Relaxed crystal structures

NaMn3S6 (P-3m1), relaxed in r2SCAN+rVV10:
{"group": "P-3m1", "cell": {"a": 3.439, "c": 17.52}, "sites": [["Na", "1a", 0, 0, 0], ["Mn", "1b", 0, 0, 0.5], ["Mn", "2c", 0, 0, 0.1918], ["S", "2d", "1/3", "2/3", 0.1124], ["S", "2d", "1/3", "2/3", 0.427], ["S", "2d", "1/3", "2/3", 0.7352]]}

NaMn3Te6 (P-3m1), relaxed in r2SCAN+rVV10:
{"group": "P-3m1", "cell": {"a": 3.985, "c": 19.05}, "sites": [["Na", "1a", 0, 0, 0], ["Mn", "1b", 0, 0, 0.5], ["Mn", "2c", 0, 0, 0.1957], ["Te", "2d", "1/3", "2/3", 0.1145], ["Te", "2d", "1/3", "2/3", 0.4225], ["Te", "2d", "1/3", "2/3", 0.7251]]}

KMn3S6 (P-3m1), relaxed in r2SCAN+rVV10:
{"group": "P-3m1", "cell": {"a": 3.467, "c": 18.083}, "sites": [["K", "1a", 0, 0, 0], ["Mn", "1b", 0, 0, 0.5], ["Mn", "2c", 0, 0, 0.2052], ["S", "2d", "1/3", "2/3", 0.1292], ["S", "2d", "1/3", "2/3", 0.4299], ["S", "2d", "1/3", "2/3", 0.7245]]}

LiMn3S6 (P-3m1), relaxed in r2SCAN+rVV10:
{"group": "P-3m1", "cell": {"a": 3.413, "c": 16.989}, "sites": [["Li", "1a", 0, 0, 0], ["Mn", "1b", 0, 0, 0.5], ["Mn", "2c", 0, 0, 0.179], ["S", "2d", "1/3", "2/3", 0.0957], ["S", "2d", "1/3", "2/3", 0.4242], ["S", "2d", "1/3", "2/3", 0.7454]]}

NaMn3Se6 (P-3m1), relaxed in r2SCAN+rVV10:
{"group": "P-3m1", "cell": {"a": 3.648, "c": 17.956}, "sites": [["Na", "1a", 0, 0, 0], ["Mn", "1b", 0, 0, 0.5], ["Mn", "2c", 0, 0, 0.1946], ["Se", "2d", "1/3", "2/3", 0.1136], ["Se", "2d", "1/3", "2/3", 0.4242], ["Se", "2d", "1/3", "2/3", 0.7289]]}

MnTeS (P3m1), relaxed in r2SCAN+rVV10:
{"group": "P3m1", "cell": {"a": 3.62, "c": 5.772}, "sites": [["Mn", "1a", 0, 0, 0], ["S", "1b", "1/3", "2/3", 0.1983], ["Te", "1c", "2/3", "1/3", 0.7056]]}
